Relaxed surfaces of GaF3 (R-3c)

Miller indices refer to the conventional cell with roughly a = 5.0 Å, c = 13.0 Å. A slab's termination, or an adsorbate's site, needn't be the most stable one. Unless it was free, the lattice is the bulk crystal's, which may come from another functional.

A (11-20) slab (30 F and 10 Ga atoms), relaxed in r2SCAN:
40
Lattice="5.2154 0 0 0.5428 7.1607 0 0 0 25.6924" pbc="T T F"
F 1.75 0.637 6.607
F 3.737 2.943 6.607
F 3.015 5.371 7.45
Ga 2.566 0.029 8
Ga 2.921 3.551 8
F 2.743 1.79 8.758
F 1.252 3.931 8.76
F 4.777 6.81 8.76
F 3.937 4.042 9.488
F 2.092 6.699 9.488
F 0.136 1.79 9.817
Ga 5.19 0.007 10.382
Ga 0.297 3.573 10.382
F 0.407 5.371 10.948
F 3.603 0.411 11.294
F 1.884 3.17 11.294
F 1.006 0.418 11.928
F 4.48 3.163 11.928
F 3.015 5.371 12.271
Ga 2.608 0 12.846
Ga 2.879 3.58 12.846
F 2.743 1.79 13.422
F 1.278 3.998 13.765
F 4.752 6.743 13.765
F 3.874 3.991 14.399
F 2.155 6.75 14.399
F 0.136 1.79 14.745
Ga 5.462 3.587 15.311
Ga 0.568 7.154 15.311
F 0.407 5.371 15.876
F 3.666 0.462 16.204
F 1.821 3.118 16.204
F 0.981 0.35 16.932
F 4.506 3.23 16.932
F 3.015 5.371 16.935
Ga 2.837 3.61 17.693
Ga 3.192 7.132 17.693
F 2.743 1.79 18.242
F 2.021 4.218 19.086
F 4.008 6.523 19.086

A (11-26) slab (42 F and 14 Ga atoms), relaxed in r2SCAN:
56
Lattice="7.1813 0 0 -3.3936 7.8482 0 0 0 24.6085" pbc="T T F"
F 3.836 2.031 6.082
F -1.244 3.178 7.061
F 1.968 3.559 7.053
Ga 3.92 3.226 7.311
F 0.39 5.596 7.359
F 4.163 4.974 7.712
F 3.254 7.494 7.704
Ga 0.317 3.725 7.807
F 0.68 2.189 8.83
F -1.476 6.924 8.807
Ga 3.829 6.458 8.994
F 3.632 2.722 9.06
Ga 0.254 6.329 9.138
F -0.441 4.503 9.29
F 2.047 5.707 9.318
F 4.238 0.249 9.365
F 3.672 7.825 10.334
F 5.782 2.239 10.445
F 4.371 5.342 10.453
Ga 4.009 1.674 10.63
Ga 0.405 1.732 10.671
F 2.208 1.178 10.798
F 0.086 6.185 11.009
F 0.957 3.488 11.099
F 3.686 3.155 11.766
F 4.473 0.589 12.09
F 2.388 5.477 12.207
Ga 0.591 4.913 12.304
Ga 4.182 4.913 12.304
F -1.206 4.35 12.402
F 0.103 1.389 12.519
F -2.503 6.672 12.842
F 0.225 6.339 13.51
F 1.096 3.642 13.6
F 2.368 0.801 13.81
Ga 4.171 0.247 13.937
Ga 0.567 0.305 13.978
F 3.993 4.485 14.156
F 2.582 7.587 14.164
F 4.692 2.002 14.274
F 0.338 1.73 15.244
F -0.864 4.119 15.29
F 1.623 5.324 15.319
Ga 0.928 3.498 15.47
F -2.45 7.105 15.549
Ga 4.535 3.369 15.615
F 2.658 2.903 15.802
F 0.503 7.638 15.779
Ga 0.865 6.102 16.802
F 5.11 2.333 16.904
F 4.201 4.853 16.897
F 0.793 4.231 17.25
Ga -2.738 6.601 17.297
F 2.426 6.649 17.548
F -0.785 6.268 17.556
F -2.654 7.796 18.526

A (10-10) slab (48 F and 16 Ga atoms), relaxed in r2SCAN:
64
Lattice="4.9366 0 0 0 13.1033 0 0 0 24.3203" pbc="T T F"
F 1.819 2.656 5.98
F 3.118 9.208 5.98
F 4.236 5.504 7.241
F 0.7 12.056 7.241
F 4.074 1.113 7.319
F 0.863 7.665 7.319
Ga 2.586 2.119 7.405
Ga 2.35 8.671 7.405
F 1.549 1.15 8.526
F 3.388 7.702 8.526
F 3.116 3.373 8.606
Ga 4.881 6.439 8.571
F 1.821 9.924 8.606
Ga 0.055 12.991 8.571
F 1.558 5.478 8.841
F 3.379 12.03 8.841
F 4.364 1.084 9.955
F 4.009 5.476 9.966
F 0.573 7.636 9.955
F 0.927 12.028 9.966
Ga 2.471 4.417 10.089
Ga 2.465 10.968 10.089
F 0.961 3.277 10.197
F 3.975 9.829 10.197
F 3.407 3.243 11.235
F 1.53 9.794 11.235
Ga 0.009 2.155 11.398
Ga 4.928 8.706 11.398
F 1.851 5.46 11.517
F 3.085 12.012 11.517
F 1.545 1.093 11.664
F 3.391 7.645 11.664
F 4.014 1.09 12.657
F 0.923 7.642 12.657
F 0.617 3.275 12.804
F 4.32 9.827 12.804
Ga 2.477 0.029 12.922
Ga 2.46 6.581 12.922
F 3.998 5.493 13.085
F 0.938 12.044 13.085
F 1.507 5.458 14.123
F 3.429 12.01 14.123
Ga 4.933 4.319 14.232
Ga 0.003 10.87 14.232
F 1.895 1.099 14.366
F 3.396 3.259 14.354
F 3.041 7.651 14.366
F 1.541 9.811 14.354
F 0.91 3.257 15.479
F 4.026 9.809 15.479
Ga 2.523 2.296 15.749
F 4.289 5.363 15.714
Ga 2.413 8.848 15.749
F 0.648 11.915 15.714
F 4.017 1.034 15.795
F 0.919 7.586 15.795
Ga 0.118 0.065 16.916
Ga 4.818 6.616 16.916
F 1.606 1.071 17.001
F 3.331 7.623 17.001
F 3.169 3.231 17.079
F 1.768 9.783 17.079
F 0.649 6.079 18.34
F 4.287 12.631 18.34

A (01-12) slab (18 F and 6 Ga atoms), relaxed in r2SCAN:
24
Lattice="4.9366 0 0 0 5.2154 0 0 0 24.6811" pbc="T T F"
F 3.043 2.739 7.001
F 0.841 1.801 8.314
F 1.355 4.451 8.251
Ga 2.427 2.87 8.628
Ga 4.934 0.285 8.918
F 3.378 1.247 9.183
F 3.93 3.979 9.175
F 1.911 3.008 10.499
F 0.694 0.409 10.619
F 3.992 2.121 11.902
F 3.424 4.717 11.887
Ga 0 0.543 12.341
Ga 2.468 3.15 12.341
F 1.513 1.584 12.794
F 0.944 4.18 12.779
F 4.242 0.676 14.063
F 3.025 3.292 14.183
F 1.007 2.322 15.506
F 1.559 5.054 15.498
Ga 0.002 0.8 15.763
Ga 2.51 3.431 16.053
F 3.581 1.85 16.43
F 4.096 4.5 16.367
F 1.893 3.562 17.68

A (01-18) slab (42 F and 14 Ga atoms), relaxed in r2SCAN:
56
Lattice="4.9366 0 0 0 12.2086 0 0 0 24.2815" pbc="T T F"
F 0.076 3.72 6.166
F 4.861 9.824 6.166
F 3.223 0.94 7.607
F 1.714 7.044 7.607
Ga 0.074 4.303 7.765
Ga 4.862 10.407 7.765
F 4.033 5.771 8.137
F 0.904 11.875 8.137
F 1.672 4.606 8.559
F 3.264 10.71 8.559
Ga 2.51 0.271 9.064
F 4.319 3.205 9.06
Ga 2.427 6.375 9.064
F 0.617 9.309 9.06
F 1.522 1.789 9.634
F 3.414 7.893 9.634
F 4.02 0.754 10.146
F 0.916 6.858 10.146
Ga 0.015 2.307 10.63
F 3.046 5.417 10.6
Ga 4.922 8.412 10.63
F 1.891 11.521 10.6
F 0.936 3.869 11.19
F 4.001 9.973 11.19
F 3.419 2.936 11.54
F 1.518 9.041 11.54
F 0.669 1.404 12.141
Ga 2.468 4.456 12.141
F 4.268 7.508 12.141
Ga 2.468 10.56 12.141
F 1.518 5.976 12.741
F 3.419 12.08 12.741
F 4.001 5.043 13.092
F 0.936 11.148 13.092
Ga 0.015 0.5 13.651
F 1.891 3.495 13.681
Ga 4.922 6.605 13.651
F 3.046 9.599 13.681
F 4.02 2.054 14.135
F 0.916 8.158 14.135
F 1.522 1.019 14.647
F 3.414 7.123 14.647
Ga 2.51 2.537 15.217
F 0.617 5.707 15.222
Ga 2.427 8.641 15.217
F 4.319 11.811 15.222
F 3.264 4.306 15.723
F 1.672 10.411 15.723
F 0.904 3.141 16.145
F 4.033 9.245 16.145
Ga 4.862 4.609 16.516
Ga 0.074 10.714 16.516
F 3.223 1.868 16.675
F 1.714 7.972 16.675
F 4.861 5.192 18.115
F 0.076 11.296 18.115

A (10-14) slab (24 F and 8 Ga atoms), relaxed in r2SCAN:
32
Lattice="4.9366 0 0 0 7.1813 0 0 0 23.7205" pbc="T T F"
F 1.599 0.557 6.575
F 3.337 4.148 6.575
Ga 2.406 0.258 8.07
Ga 2.531 3.849 8.07
F 3.071 2.038 8.178
F 1.865 5.628 8.178
F 0.915 3.341 8.886
F 4.022 6.931 8.886
F 1.475 0.591 9.658
F 3.462 4.181 9.658
Ga 4.88 0.016 10.576
F 4.348 1.832 10.606
Ga 0.056 3.606 10.576
F 0.588 5.422 10.606
F 1.613 3.097 11.49
F 3.324 6.687 11.49
F 0.856 0.297 12.23
F 4.081 3.887 12.23
F 3.056 1.562 13.115
Ga 2.524 3.378 13.145
F 1.88 5.153 13.115
Ga 2.412 6.969 13.145
F 0.994 2.803 14.063
F 3.943 6.394 14.063
F 1.554 0.053 14.834
F 3.383 3.643 14.834
F 4.334 1.356 15.542
F 0.603 4.947 15.542
Ga 0.062 3.135 15.651
Ga 4.874 6.726 15.651
F 0.869 2.836 17.146
F 4.067 6.427 17.146

A (11-23) slab (60 F and 20 Ga atoms), relaxed in r2SCAN:
80
Lattice="8.5504 0 0 -2.8501 10.0339 0 0 0 24.6845" pbc="T T F"
F 4.942 9.512 6.136
F 1.912 3.588 6.441
F -0.139 5.8 6.776
F -1.206 8.232 7.179
F 1.225 1.266 7.262
F 3.026 6.517 7.286
Ga -2.334 9.646 7.269
Ga 1.558 3.059 8.034
F 3.46 0.147 8.192
Ga -0.513 6.693 8.198
F 1.563 4.73 8.889
F 7.037 5.15 8.897
Ga 2.77 6.239 8.982
F 1.068 7.225 8.994
F 5.633 9.705 9
F 5.877 0.092 9.133
F 3.002 2.536 9.071
F 4.306 5.054 9.116
Ga 4.395 1.243 9.183
F 5.565 2.701 9.169
F 0.239 2.571 9.279
F 3.973 7.679 9.488
F -1.395 7.612 9.567
Ga 5.752 4.43 10.072
Ga 4.261 9.312 10.291
F 2.529 6.069 10.902
F 4.123 0.952 10.994
F 7.367 1.019 10.988
F 7.15 3.655 11.095
F 5.834 6.02 11.12
F 1.485 1.208 11.221
Ga 0.033 2.435 11.188
F 4.525 3.763 11.383
F -0.091 6.194 11.416
Ga -1.511 7.434 11.445
F 5.632 8.689 11.424
F 1.218 3.846 11.515
F -0.254 8.857 11.596
F 2.994 8.894 11.622
Ga 2.85 0.527 12.342
Ga 1.425 5.544 12.342
F -0.144 2.195 13.063
F 3.104 2.232 13.089
Ga 4.362 3.655 13.239
F 1.632 7.243 13.17
F 5.769 2.4 13.261
F 2.941 4.894 13.268
F -1.675 7.326 13.301
Ga 2.817 8.654 13.496
F 1.365 9.881 13.464
F 5.567 5.069 13.564
F 4.251 7.434 13.589
F 6.884 0.036 13.696
F 1.577 0.103 13.69
F 0.322 5.02 13.783
Ga 7.14 1.777 14.393
Ga 5.649 6.659 14.613
F 4.246 3.477 15.117
F 7.428 3.41 15.196
F 2.611 8.518 15.405
F 5.836 8.388 15.515
Ga -1.545 9.846 15.502
F -0.177 0.963 15.552
F -1.456 6.034 15.569
F -0.152 8.553 15.614
F 5.767 1.384 15.685
F 1.782 3.864 15.691
Ga 0.08 4.85 15.702
F 4.364 5.939 15.787
F 1.287 6.359 15.796
F 2.24 0.908 16.492
Ga 3.363 4.396 16.486
Ga 1.293 8.03 16.651
Ga 5.184 1.443 17.415
F -0.176 4.572 17.399
F 1.626 9.823 17.422
F 4.056 2.857 17.505
F 2.989 5.289 17.909
F 0.938 7.501 18.244
F 6.459 1.577 18.549

A (11-23) slab (60 F and 20 Ga atoms), relaxed in r2SCAN:
80
Lattice="5.2154 0 0 -0.5428 16.4501 0 0 0 24.7333" pbc="T T F"
F 4.361 15.773 5.867
F -0.048 10.094 6.639
F 1.631 1.263 7.026
Ga 0.044 0.369 7.158
F 4.047 1.737 7.293
F 5.033 4.452 7.339
F 2.103 12.969 7.325
Ga 4.864 10.414 8.282
Ga 2.594 2.198 8.421
F 3.246 11.045 8.78
F 0.974 2.792 8.944
F 2.477 8.156 8.926
F -0.426 16.253 8.861
Ga 2.284 12.72 9.048
Ga -0.011 4.577 9.084
F 1.611 5.504 9.144
F 3.913 13.752 9.146
F 0.657 11.645 9.166
F 3.54 3.464 9.261
F 4.214 6.107 9.426
F -0.125 9.038 9.437
F 2.776 0.755 9.507
F 1.293 14.319 9.457
Ga 2.591 6.84 10.094
Ga -0.289 14.835 10.269
F 2.462 12.383 10.926
F 0.143 4.153 10.961
F 1.014 7.316 11.088
F 3.355 15.505 11.051
Ga -0.009 8.861 11.326
F 1.56 9.924 11.348
F 0.699 16.071 11.303
F 4.42 1.661 11.378
F 3.632 7.861 11.371
Ga 2.867 0.573 11.467
F 2.757 5.421 11.457
F 4.172 10.443 11.538
F -0.142 13.483 11.533
F 1.843 2.162 11.581
Ga 0.271 2.886 12.367
Ga 2.608 11.111 12.367
F 3.915 3.61 13.152
F 0.142 8.739 13.201
F 1.043 11.779 13.195
F 3.001 0.351 13.277
Ga 2.891 5.199 13.266
F 1.338 4.11 13.355
F 4.516 6.151 13.43
F 3.656 12.298 13.385
Ga 0.009 13.361 13.407
F 1.583 14.361 13.362
F 4.202 14.906 13.645
F 1.86 6.716 13.683
F 0.4 1.619 13.773
F 2.754 9.839 13.808
Ga 0.289 7.387 14.464
Ga 2.624 15.382 14.639
F 2.983 5.016 15.226
F 3.922 7.903 15.276
F 0.125 13.184 15.296
F 1.002 16.115 15.307
F 2.218 2.308 15.473
F 4.147 0.268 15.59
Ga 0.554 1.195 15.649
F 1.302 8.47 15.587
F 4.558 10.577 15.567
Ga 2.931 9.502 15.685
F 4.785 2.98 15.789
F 2.739 14.066 15.807
F 0.426 5.969 15.872
F 1.97 11.176 15.953
Ga 3.165 3.574 16.312
Ga 0.351 11.808 16.451
F 0.725 1.32 17.394
F 1.711 4.035 17.44
F 3.112 9.253 17.408
Ga 0.499 5.402 17.575
F 4.127 4.508 17.708
F 0.048 12.128 18.095
F 0.854 6.449 18.866
